Relaxed structures: P63/mmc MoTe2(0001) on Fm-3m HfO2(111)

1 cell of MoTe2(0001) on 1 of HfO2(111), with [2-1-10] along [10-1]; the film is strained by +0.5% and +0.5% in the plane and −0.2% along its normal. The learned potential PET-MAD placed the film on the substrate, for up to three pairs of terminations. DFT then relaxed up to 6 Å on each side of the interface, with the rest of the substrate held and the rest of the film rigid, and the same atoms of each slab alone.

The interface (7 Hf, 4 Mo, 14 O and 8 Te atoms), relaxed in r2SCAN+rVV10:
33
Lattice="3.5624 0 0 -1.7812 3.0851 0 0 0 60.48" pbc="T T F"
O 0.002 2.056 6.993
Hf 1.778 3.079 7.792
O 1.782 1.027 8.524
O 1.781 3.083 9.926
Hf 1.775 1.026 10.668
O 0 2.055 11.396
O 1.781 1.028 12.863
Hf 0 2.057 13.59
O 0 0 14.318
O 0 2.057 15.772
Hf 0 0 16.499
O 1.781 1.028 17.226
O 0 0 18.681
Hf 1.781 1.028 19.408
O 0 2.057 20.135
O 1.781 1.029 21.604
Hf -0.001 2.057 22.335
O 0 0 23.073
O 0 2.057 24.478
Hf 3.561 0 25.211
O 1.782 1.029 25.983
Te 1.781 3.084 28.727
Mo 0 2.056 30.503
Te 1.78 3.084 32.292
Te -0.003 2.057 35.786
Mo 3.56 0.001 37.577
Te -0.003 2.057 39.368
Te 3.56 0.001 42.888
Mo -0.003 2.057 44.679
Te 3.56 0.001 46.47
Te -0.008 2.059 49.924
Mo 3.553 0.002 51.712
Te -0.007 2.058 53.496

The strained slab of P63/mmc MoTe2(0001) alone (4 Mo and 8 Te atoms), relaxed in r2SCAN+rVV10:
12
Lattice="3.5624 0 0 -1.7812 3.0851 0 0 0 38.4" pbc="T T F"
Te 1.781 3.083 6.819
Mo -0.001 2.056 8.604
Te 1.781 3.084 10.392
Te -0.006 2.057 13.872
Mo 3.556 0.001 15.662
Te -0.006 2.057 17.453
Te 3.556 0.001 20.974
Mo -0.006 2.057 22.765
Te 3.556 0.001 24.556
Te -0.012 2.059 28.009
Mo 3.549 0.003 29.797
Te -0.011 2.058 31.581
